Relaxed structures from a DFT study of SiCl2N(CH3)2 adsorbed on Co/Si-terminated CoSi(100)

They can include metastable forms and reference structures, such as a clean host or a free molecule. Learned potentials proposed many of the starting structures, and made any amorphous part.

A slab (C2Cl2Co48H6NSi49), relaxed in rev-vdW-DF2 with the first 48 atoms held:
108
Lattice="12.4992 0 0 -3.1248 9.3744 0 0 0 25" pbc="T T F"
Co 0 2.219 6
Co 6.25 2.219 6
Co 3.125 5.344 6
Co 9.374 5.344 6
Co 0 8.469 6
Co 6.25 8.469 6
Si 0.983 0 6.055
Si 7.232 0 6.055
Si 4.107 3.125 6.055
Si 10.357 3.125 6.055
Si 0.983 6.25 6.055
Si 7.232 6.25 6.055
Si 4.687 0.58 6.874
Si 10.937 0.58 6.874
Co 2.468 1.562 6.929
Co 8.718 1.562 6.929
Si 1.562 3.704 6.874
Si 7.812 3.704 6.874
Co -0.657 4.687 6.929
Co 5.593 4.687 6.929
Si -1.562 6.829 6.874
Si 4.687 6.829 6.874
Co 2.468 7.812 6.929
Co 8.718 7.812 6.929
Co 4.687 2.468 8.21
Co 10.937 2.468 8.21
Co 1.562 5.593 8.21
Co 7.812 5.593 8.21
Co -1.562 8.718 8.21
Co 4.687 8.718 8.21
Si 0.58 1.562 8.264
Si 6.829 1.562 8.264
Si 3.704 4.687 8.264
Si 9.954 4.687 8.264
Si 0.58 7.812 8.264
Si 6.829 7.812 8.264
Co 5.344 0 9.139
Co 11.594 0 9.139
Si 3.125 0.983 9.084
Si 9.374 0.983 9.084
Co 2.219 3.125 9.139
Co 8.469 3.125 9.139
Si 0 4.107 9.084
Si 6.25 4.107 9.084
Co -0.906 6.25 9.139
Co 5.344 6.25 9.139
Si 3.125 7.232 9.084
Si 9.374 7.232 9.084
Co 0.026 2.214 10.415
Co 6.263 2.219 10.428
Co 3.138 5.34 10.43
Co 9.383 5.345 10.41
Co 0.011 8.462 10.425
Co 6.258 8.477 10.428
Si 7.229 0.009 10.507
Si 4.11 3.117 10.501
Si 10.366 3.118 10.467
Si 0.982 6.252 10.498
Si 7.229 6.257 10.48
Si -2.14 9.356 10.506
Si 4.694 0.56 11.31
Si 10.942 0.577 11.287
Co 2.49 1.517 11.318
Co 8.72 1.573 11.34
Si 1.581 3.682 11.303
Si 7.815 3.698 11.324
Co -0.628 4.657 11.3
Co 5.61 4.664 11.313
Si -1.546 6.806 11.314
Si 4.689 6.824 11.307
Co 2.475 7.782 11.323
Co 8.726 7.789 11.309
Co 4.751 2.481 12.621
Co 11.006 2.493 12.567
Co 1.602 5.6 12.612
Co 7.851 5.638 12.583
Co -1.545 8.668 12.632
Co 4.726 8.744 12.621
Si 9.956 4.68 12.69
Si 3.737 4.669 12.849
Si 6.853 7.808 12.841
Si 0.628 1.528 12.85
Si 6.884 1.56 12.909
Si 0.581 7.743 12.922
Co 2.233 3.054 13.404
Co 5.338 6.2 13.415
Co 2.206 9.315 13.408
Co 8.446 9.362 13.373
Si 3.219 0.916 13.471
Si 9.476 0.962 13.464
Co 8.52 3.107 13.522
Si 0.121 4.02 13.476
Si 6.351 4.089 13.465
Co -0.929 6.051 13.501
Si 3.217 7.191 13.479
Si 9.394 7.201 13.584
Si -1.823 5.629 15.44
N 9.332 6.951 15.578
Cl 9.396 3.814 15.702
H 7.54 5.814 15.675
H -1.619 8.406 15.791
H 9.216 9.036 15.97
H 7.371 7.543 16.098
C 8.016 6.654 16.192
C -2.615 8.189 16.201
Cl -0.947 5.606 17.346
H 8.15 6.408 17.256
H -2.545 8.054 17.291

A slab (C2Cl2Co48H6NSi49), relaxed in rev-vdW-DF2 with the first 48 atoms held:
108
Lattice="12.4992 0 0 -3.1248 9.3744 0 0 0 25" pbc="T T F"
Co 0 2.219 6
Co 6.25 2.219 6
Co 3.125 5.344 6
Co 9.374 5.344 6
Co 0 8.469 6
Co 6.25 8.469 6
Si 0.983 0 6.055
Si 7.232 0 6.055
Si 4.107 3.125 6.055
Si 10.357 3.125 6.055
Si 0.983 6.25 6.055
Si 7.232 6.25 6.055
Si 4.687 0.58 6.874
Si 10.937 0.58 6.874
Co 2.468 1.562 6.929
Co 8.718 1.562 6.929
Si 1.562 3.704 6.874
Si 7.812 3.704 6.874
Co -0.657 4.687 6.929
Co 5.593 4.687 6.929
Si -1.562 6.829 6.874
Si 4.687 6.829 6.874
Co 2.468 7.812 6.929
Co 8.718 7.812 6.929
Co 4.687 2.468 8.21
Co 10.937 2.468 8.21
Co 1.562 5.593 8.21
Co 7.812 5.593 8.21
Co -1.562 8.718 8.21
Co 4.687 8.718 8.21
Si 0.58 1.562 8.264
Si 6.829 1.562 8.264
Si 3.704 4.687 8.264
Si 9.954 4.687 8.264
Si 0.58 7.812 8.264
Si 6.829 7.812 8.264
Co 5.344 0 9.139
Co 11.594 0 9.139
Si 3.125 0.983 9.084
Si 9.374 0.983 9.084
Co 2.219 3.125 9.139
Co 8.469 3.125 9.139
Si 0 4.107 9.084
Si 6.25 4.107 9.084
Co -0.906 6.25 9.139
Co 5.344 6.25 9.139
Si 3.125 7.232 9.084
Si 9.374 7.232 9.084
Co 0.012 2.211 10.42
Co 6.258 2.219 10.435
Co 9.386 5.337 10.422
Co 3.146 5.352 10.434
Co 0.012 8.463 10.427
Co 6.245 8.459 10.445
Si 7.234 0 10.498
Si 4.11 3.13 10.492
Si 10.357 3.124 10.486
Si 0.98 6.248 10.479
Si 7.238 6.248 10.492
Si -2.138 9.368 10.491
Si 4.699 0.567 11.329
Si 10.951 0.567 11.287
Co 2.489 1.53 11.307
Co 8.728 1.523 11.32
Si 1.567 3.675 11.3
Si 7.821 3.704 11.295
Co -0.646 4.657 11.31
Co 5.601 4.69 11.338
Si -1.556 6.814 11.302
Si 4.724 6.845 11.31
Co 2.484 7.824 11.304
Co 8.744 7.78 11.303
Co 4.713 2.473 12.618
Co 10.993 2.492 12.596
Co 1.568 5.574 12.581
Co 7.863 5.613 12.616
Co -1.509 8.736 12.616
Si 0.611 1.548 12.837
Si 6.825 1.577 12.785
Si 3.738 4.623 12.845
Si 0.598 7.792 12.833
Si 6.889 7.769 12.84
Co 4.751 8.758 12.776
Si 9.985 4.667 12.857
Si 3.132 7.054 13.297
Si 9.527 0.959 13.442
Co 2.207 3.06 13.421
Co 8.452 3.073 13.385
Co -0.912 6.195 13.405
Co 8.476 9.321 13.387
Si 3.202 0.939 13.468
Si 0.08 4.053 13.484
Si 6.34 4.077 13.475
Co 5.294 6.202 13.494
Si 9.474 7.193 13.477
Co 2.253 9.232 13.551
Si 4.314 8.846 14.967
N 2.638 9.167 15.604
H 5.997 1.907 15.756
Cl 5.01 6.949 15.851
H 2.122 7.113 15.893
Cl 8.609 0.771 16.218
C 5.507 1.081 16.285
H 4.421 1.267 16.283
C 1.924 8.097 16.336
H 0.84 8.285 16.275
H 5.872 1.051 17.325
H 2.232 8.085 17.396

A slab (C2Cl2Co48H6NSi49), relaxed in rev-vdW-DF2 with the first 48 atoms held:
108
Lattice="12.4992 0 0 -3.1248 9.3744 0 0 0 25" pbc="T T F"
Co 0 2.219 6
Co 6.25 2.219 6
Co 3.125 5.344 6
Co 9.374 5.344 6
Co 0 8.469 6
Co 6.25 8.469 6
Si 0.983 0 6.055
Si 7.232 0 6.055
Si 4.107 3.125 6.055
Si 10.357 3.125 6.055
Si 0.983 6.25 6.055
Si 7.232 6.25 6.055
Si 4.687 0.58 6.874
Si 10.937 0.58 6.874
Co 2.468 1.562 6.929
Co 8.718 1.562 6.929
Si 1.562 3.704 6.874
Si 7.812 3.704 6.874
Co -0.657 4.687 6.929
Co 5.593 4.687 6.929
Si -1.562 6.829 6.874
Si 4.687 6.829 6.874
Co 2.468 7.812 6.929
Co 8.718 7.812 6.929
Co 4.687 2.468 8.21
Co 10.937 2.468 8.21
Co 1.562 5.593 8.21
Co 7.812 5.593 8.21
Co -1.562 8.718 8.21
Co 4.687 8.718 8.21
Si 0.58 1.562 8.264
Si 6.829 1.562 8.264
Si 3.704 4.687 8.264
Si 9.954 4.687 8.264
Si 0.58 7.812 8.264
Si 6.829 7.812 8.264
Co 5.344 0 9.139
Co 11.594 0 9.139
Si 3.125 0.983 9.084
Si 9.374 0.983 9.084
Co 2.219 3.125 9.139
Co 8.469 3.125 9.139
Si 0 4.107 9.084
Si 6.25 4.107 9.084
Co -0.906 6.25 9.139
Co 5.344 6.25 9.139
Si 3.125 7.232 9.084
Si 9.374 7.232 9.084
Co 0.012 2.214 10.429
Co 6.263 2.219 10.419
Co 3.135 5.345 10.427
Co 9.385 5.344 10.426
Co 0.01 8.472 10.419
Co 6.265 8.466 10.427
Si 7.232 0.004 10.492
Si 4.106 3.114 10.498
Si 10.356 3.123 10.493
Si 7.233 6.248 10.496
Si 0.983 6.252 10.492
Si -2.139 9.373 10.501
Si 4.702 0.565 11.299
Si 10.943 0.571 11.307
Co 2.482 1.53 11.333
Co 8.732 1.537 11.311
Si 1.565 3.703 11.295
Si 7.816 3.691 11.306
Co -0.645 4.666 11.302
Co 5.607 4.652 11.312
Si -1.554 6.828 11.303
Si 4.696 6.812 11.305
Co 2.482 7.792 11.317
Co 8.741 7.79 11.313
Co 4.713 2.446 12.609
Co 10.98 2.492 12.612
Co 1.613 5.632 12.613
Co 7.853 5.61 12.614
Co -1.494 8.748 12.629
Co 4.743 8.731 12.595
Si 0.604 1.545 12.839
Si 3.742 4.663 12.842
Si 9.982 4.673 12.849
Si 6.862 7.793 12.843
Si 6.855 1.53 12.881
Si 0.616 7.802 12.857
Co 2.2 3.096 13.375
Co 8.458 3.072 13.408
Si 0.092 4.084 13.449
Co -0.911 6.203 13.403
Co 5.342 6.188 13.41
Co 2.267 9.254 13.449
Co 8.462 9.323 13.418
Si 9.466 0.948 13.476
Si 6.335 4.045 13.469
Si 3.239 7.191 13.491
Si 9.473 7.196 13.464
Si 3.231 0.926 13.583
Si 4.971 0.077 15.564
N 3.212 0.861 15.57
H 2.156 2.694 15.741
H 3.952 2.857 15.725
H -0.983 8.404 15.754
H 1.151 0.506 15.906
C 3.114 2.252 16.089
C 2.12 0.047 16.162
Cl 6.102 1.379 16.765
Cl 1.608 7.782 16.827
H 3.122 2.248 17.19
H 2.238 0.006 17.254

A slab (C2Cl2Co48H6NSi49), relaxed in rev-vdW-DF2 with the first 48 atoms held:
108
Lattice="12.4992 0 0 -3.1248 9.3744 0 0 0 25" pbc="T T F"
Co 0 2.219 6
Co 6.25 2.219 6
Co 3.125 5.344 6
Co 9.374 5.344 6
Co 0 8.469 6
Co 6.25 8.469 6
Si 0.983 0 6.055
Si 7.232 0 6.055
Si 4.107 3.125 6.055
Si 10.357 3.125 6.055
Si 0.983 6.25 6.055
Si 7.232 6.25 6.055
Si 4.687 0.58 6.874
Si 10.937 0.58 6.874
Co 2.468 1.562 6.929
Co 8.718 1.562 6.929
Si 1.562 3.704 6.874
Si 7.812 3.704 6.874
Co -0.657 4.687 6.929
Co 5.593 4.687 6.929
Si -1.562 6.829 6.874
Si 4.687 6.829 6.874
Co 2.468 7.812 6.929
Co 8.718 7.812 6.929
Co 4.687 2.468 8.21
Co 10.937 2.468 8.21
Co 1.562 5.593 8.21
Co 7.812 5.593 8.21
Co -1.562 8.718 8.21
Co 4.687 8.718 8.21
Si 0.58 1.562 8.264
Si 6.829 1.562 8.264
Si 3.704 4.687 8.264
Si 9.954 4.687 8.264
Si 0.58 7.812 8.264
Si 6.829 7.812 8.264
Co 5.344 0 9.139
Co 11.594 0 9.139
Si 3.125 0.983 9.084
Si 9.374 0.983 9.084
Co 2.219 3.125 9.139
Co 8.469 3.125 9.139
Si 0 4.107 9.084
Si 6.25 4.107 9.084
Co -0.906 6.25 9.139
Co 5.344 6.25 9.139
Si 3.125 7.232 9.084
Si 9.374 7.232 9.084
Co 0.01 2.22 10.427
Co 6.26 2.219 10.426
Co 3.141 5.342 10.426
Co 9.384 5.347 10.419
Co 0.014 8.469 10.419
Co 6.261 8.463 10.429
Si 4.108 3.123 10.496
Si 10.358 3.127 10.492
Si 7.236 6.248 10.501
Si 0.982 6.254 10.492
Si -2.144 9.364 10.498
Si 4.106 9.373 10.493
Si 4.692 0.566 11.306
Si 10.939 0.578 11.295
Co 2.483 1.527 11.312
Co 8.729 1.542 11.302
Si 1.571 3.687 11.305
Si 7.82 3.703 11.303
Co -0.643 4.667 11.317
Co 5.616 4.665 11.313
Si -1.548 6.814 11.299
Si 4.693 6.82 11.308
Co 2.482 7.786 11.311
Co 8.732 7.78 11.332
Co 4.729 2.485 12.614
Co 10.987 2.507 12.613
Co 1.619 5.606 12.595
Co 7.881 5.624 12.63
Co -1.536 8.696 12.608
Co 4.731 8.742 12.612
Si 0.617 1.538 12.842
Si 6.857 1.548 12.849
Si 3.737 4.668 12.843
Si 6.854 7.794 12.84
Si 9.991 4.678 12.857
Si 0.606 7.779 12.882
Si 9.466 0.959 13.449
Co 2.218 3.063 13.41
Co 8.463 3.079 13.404
Co -0.858 6.128 13.448
Co 5.337 6.198 13.418
Co 2.208 9.322 13.408
Co 8.45 9.347 13.375
Si 3.211 0.921 13.469
Si 0.115 4.066 13.491
Si 6.348 4.071 13.464
Si 3.217 7.197 13.476
Si 9.482 7.178 13.584
Si -1.278 6.322 15.564
N 9.467 7.114 15.572
H 8.418 8.95 15.749
H -2.286 9.109 15.715
H 8.38 5.293 15.757
H 7.404 6.78 15.909
C 9.378 8.506 16.088
C 8.368 6.31 16.164
Cl -1.523 4.653 16.826
Cl -0.139 7.619 16.762
H 9.397 8.505 17.189
H 8.487 6.269 17.257

A slab (C2Cl2Co48H6NSi49), relaxed in rev-vdW-DF2 with the first 48 atoms held:
108
Lattice="12.4992 0 0 -3.1248 9.3744 0 0 0 25" pbc="T T F"
Co 0 2.219 6
Co 6.25 2.219 6
Co 3.125 5.344 6
Co 9.374 5.344 6
Co 0 8.469 6
Co 6.25 8.469 6
Si 0.983 0 6.055
Si 7.232 0 6.055
Si 4.107 3.125 6.055
Si 10.357 3.125 6.055
Si 0.983 6.25 6.055
Si 7.232 6.25 6.055
Si 4.687 0.58 6.874
Si 10.937 0.58 6.874
Co 2.468 1.562 6.929
Co 8.718 1.562 6.929
Si 1.562 3.704 6.874
Si 7.812 3.704 6.874
Co -0.657 4.687 6.929
Co 5.593 4.687 6.929
Si -1.562 6.829 6.874
Si 4.687 6.829 6.874
Co 2.468 7.812 6.929
Co 8.718 7.812 6.929
Co 4.687 2.468 8.21
Co 10.937 2.468 8.21
Co 1.562 5.593 8.21
Co 7.812 5.593 8.21
Co -1.562 8.718 8.21
Co 4.687 8.718 8.21
Si 0.58 1.562 8.264
Si 6.829 1.562 8.264
Si 3.704 4.687 8.264
Si 9.954 4.687 8.264
Si 0.58 7.812 8.264
Si 6.829 7.812 8.264
Co 5.344 0 9.139
Co 11.594 0 9.139
Si 3.125 0.983 9.084
Si 9.374 0.983 9.084
Co 2.219 3.125 9.139
Co 8.469 3.125 9.139
Si 0 4.107 9.084
Si 6.25 4.107 9.084
Co -0.906 6.25 9.139
Co 5.344 6.25 9.139
Si 3.125 7.232 9.084
Si 9.374 7.232 9.084
Co 0.015 2.214 10.418
Co 6.254 2.209 10.419
Co 9.385 5.331 10.429
Co 3.143 5.367 10.434
Co 0.015 8.458 10.426
Si 4.104 3.137 10.476
Si 10.359 3.126 10.483
Si 7.235 6.24 10.495
Si 0.983 6.257 10.494
Co 6.242 8.461 10.452
Si -2.136 9.363 10.489
Si 4.11 9.362 10.503
Si 4.684 0.566 11.317
Si 10.972 0.566 11.272
Co 2.481 1.536 11.295
Co 8.735 1.529 11.329
Si 1.564 3.691 11.3
Si 7.831 3.694 11.319
Co -0.646 4.655 11.316
Co 5.602 4.676 11.296
Si -1.553 6.806 11.304
Si 4.71 6.852 11.321
Co 8.744 7.771 11.304
Co 2.496 7.823 11.354
Co 4.698 2.498 12.592
Co 10.997 2.488 12.592
Co 1.585 5.596 12.598
Co 7.853 5.603 12.624
Co -1.505 8.729 12.612
Si 6.782 1.59 12.683
Si 0.622 1.553 12.843
Si 6.896 7.764 12.85
Co 4.741 8.807 12.819
Si 9.959 4.624 12.872
Si 3.741 4.661 12.855
Si 0.605 7.785 12.856
Si 9.58 0.901 13.399
Si 3.182 0.955 13.445
Co 2.21 3.075 13.409
Si 6.303 4.093 13.446
Co -0.92 6.18 13.408
Co 5.322 6.224 13.428
Si 3.182 7.095 13.418
Co 8.507 9.308 13.37
Co 8.416 2.999 13.472
Si 0.09 4.057 13.482
Si 9.479 7.175 13.471
Co 2.217 9.3 13.545
Si 4.228 9.264 14.975
N 5.647 0.063 15.592
H 5.489 2.191 15.607
Cl 8.187 1.875 15.689
H 2.337 7.35 16.024
C 5.192 1.326 16.21
H 0.856 8.314 16.249
H 4.091 1.314 16.263
Cl 5.168 7.998 16.38
C 1.951 8.315 16.374
H 5.602 1.428 17.23
H 2.197 8.431 17.443
